Relaxed surfaces of Ta4AlC3 (P63/mmc)

Miller indices refer to the conventional cell with roughly a = 3.1 Å, c = 24.1 Å. A slab's termination, or an adsorbate's site, needn't be the most stable one. Unless it was free, the lattice is the bulk crystal's, which may come from another functional.

A (10-10) slab (8 Al, 24 C and 32 Ta atoms), relaxed in r2SCAN:
64
Lattice="3.1252 0 0 0 24.1672 0 0 0 30.2369" pbc="T T F"
Al 0 18.125 7.669
Ta 1.563 16.004 8.667
Ta 1.563 20.247 8.667
C 0 14.689 9.239
C 0 21.562 9.239
Ta 1.563 13.49 10.31
Ta 1.563 22.761 10.31
Al 1.563 18.125 10.377
C 0 12.106 11.017
C 0 24.145 11.017
Ta 0 15.935 11.195
Ta 0 20.316 11.195
Ta 1.563 1.157 12.036
Ta 1.563 10.927 12.036
C 1.563 14.691 12.036
C 1.563 21.559 12.036
C 0 2.604 12.734
C 0 9.479 12.734
Ta 0 13.473 12.953
Al 0 18.125 13.001
Ta 0 22.778 12.953
C 1.563 -0.002 13.744
Ta 1.563 3.725 13.686
Ta 1.563 8.359 13.686
C 1.563 12.086 13.744
Ta 1.563 15.92 13.839
Ta 1.563 20.331 13.839
Al 0 6.042 14.478
Ta 0 1.295 14.689
Ta 0 10.788 14.689
C 0 14.721 14.768
C 0 21.53 14.768
C 1.563 2.637 15.469
C 1.563 9.446 15.469
Ta 1.563 13.379 15.548
Ta 1.563 22.872 15.548
Al 1.563 18.125 15.759
Ta 0 3.837 16.398
Ta 0 8.247 16.398
C 0 0.002 16.492
C 0 12.082 16.492
Ta 0 15.808 16.551
Ta 0 20.442 16.551
Al 1.563 6.042 17.236
Ta 1.563 1.389 17.284
Ta 1.563 10.695 17.284
C 1.563 14.688 17.503
C 1.563 21.563 17.503
C 0 2.608 18.201
C 0 9.476 18.201
Ta 0 13.24 18.201
Ta 0 23.011 18.201
Ta 1.563 3.852 19.042
Ta 1.563 8.232 19.042
C 1.563 0.022 19.22
C 1.563 12.061 19.22
Ta 0 1.406 19.927
Al 0 6.042 19.86
Ta 0 10.677 19.927
C 1.563 2.605 20.997
C 1.563 9.478 20.997
Ta 0 3.92 21.57
Ta 0 8.164 21.57
Al 1.563 6.042 22.568

A (10-12) slab (8 Al, 24 C and 32 Ta atoms), relaxed in r2SCAN:
64
Lattice="3.1252 0 0 0 24.766 0 0 0 29.7681" pbc="T T F"
Ta 0 19.701 7.749
C 1.563 20.771 8.596
Al 0 17.126 8.776
Ta 1.563 14.856 9.402
C 0 13.465 9.679
Ta 0 21.702 9.909
Ta 1.563 19.13 10.203
Ta 1.563 12.072 10.469
C 0 10.572 10.866
C 1.563 22.904 10.865
C 0 20.141 11.329
Al 1.563 16.669 11.495
Ta 1.563 9.218 11.631
Ta 0 14.326 11.846
C 0 7.649 12.023
Ta 0 23.845 12.094
C 1.563 12.906 12.386
Ta 1.563 21.176 12.463
Ta 1.563 6.38 12.739
Ta 0 18.61 12.867
Ta 0 11.515 13.034
C 1.563 0.334 13.069
Al 0 3.986 13.109
C 1.563 9.998 13.532
C 0 22.377 13.529
C 1.563 19.577 14.017
Ta 0 1.299 14.159
Ta 0 8.542 14.217
Al 0 16.103 14.195
Ta 1.563 13.713 14.386
C 1.563 7.079 14.708
Ta 1.563 23.451 14.738
Ta 0 20.757 15.03
C 0 12.363 15.06
Ta 0 5.729 15.382
Al 1.563 3.339 15.573
Ta 1.563 10.9 15.551
Ta 1.563 18.143 15.609
C 0 24.631 15.751
C 0 9.444 16.236
C 1.563 21.831 16.24
Ta 1.563 7.927 16.734
Al 1.563 15.456 16.659
C 0 19.108 16.699
Ta 1.563 0.832 16.901
Ta 0 13.062 17.029
Ta 0 23.032 17.305
C 0 6.536 17.382
C 1.563 11.793 17.745
Ta 1.563 20.363 17.674
Ta 1.563 5.116 17.922
Ta 0 10.224 18.137
Al 0 2.773 18.274
C 1.563 24.067 18.439
C 1.563 8.87 18.902
C 0 21.304 18.903
Ta 0 7.37 19.299
Ta 0 0.312 19.566
Ta 1.563 22.506 19.859
C 1.563 5.977 20.089
Ta 0 4.587 20.366
Al 1.563 2.316 20.992
C 0 23.437 21.172
Ta 1.563 24.507 22.02

A (10-11) slab (8 Al, 24 C and 32 Ta atoms), relaxed in r2SCAN with the first 40 atoms held:
64
Lattice="3.1252 0 0 1.5626 24.3183 0 0 0 30.3408" pbc="T T F"
Al 1.563 17.511 11.684
C 3.125 11.406 11.908
Ta 1.563 22.188 12.208
Ta 3.125 15.186 12.331
C 3.125 1.788 12.646
Ta 1.563 9.978 12.656
Ta 3.125 19.635 12.829
C 1.563 13.897 13.095
C 3.125 23.415 13.253
C 3.125 8.614 13.411
Ta 1.563 2.876 13.676
Ta 3.125 12.533 13.85
C 1.563 20.723 13.859
Ta 1.563 7.325 14.174
Ta 3.125 0.323 14.298
Al 3.125 17.21 14.373
C 1.563 11.105 14.598
Al 3.125 5 14.822
Ta 3.125 21.887 14.897
Ta 1.563 14.885 15.021
C 1.563 1.487 15.336
Ta 3.125 9.677 15.346
Ta 1.563 19.333 15.519
C 3.125 13.596 15.784
C 1.563 23.113 15.942
C 1.563 8.313 16.101
Ta 3.125 2.575 16.366
Ta 1.563 12.231 16.539
C 3.125 20.422 16.549
Ta 3.125 7.024 16.864
Ta 1.563 0.022 16.988
Al 1.563 16.908 17.063
C 3.125 10.804 17.287
Al 1.563 4.699 17.511
Ta 1.563 21.585 17.587
Ta 3.125 14.584 17.711
C 3.125 1.186 18.026
Ta 1.563 9.376 18.035
C 1.563 13.295 18.474
C 3.125 22.812 18.632
Ta 3.125 20.237 7.723
C 1.563 21.415 8.433
Al 3.125 17.703 9.038
Ta 3.125 22.48 9.65
Ta 1.563 15.448 9.836
Ta 1.563 19.902 10.169
C 3.125 14.097 10.29
C 1.563 23.776 10.515
C 3.125 21.038 11.182
Ta 1.563 12.83 11.278
Ta 1.563 0.481 11.689
C 3.125 8.048 18.792
Ta 1.563 2.304 19.007
Ta 3.125 11.807 19.122
Ta 1.563 6.719 19.495
Ta 1.563 24.085 19.572
C 1.563 10.547 20.047
Al 3.125 4.421 20.074
Ta 3.125 9.085 20.622
C 1.563 0.821 20.786
Ta 3.125 2.074 21.505
C 1.563 7.772 21.564
Ta 3.125 6.396 21.982
Al 1.563 4.129 22.689
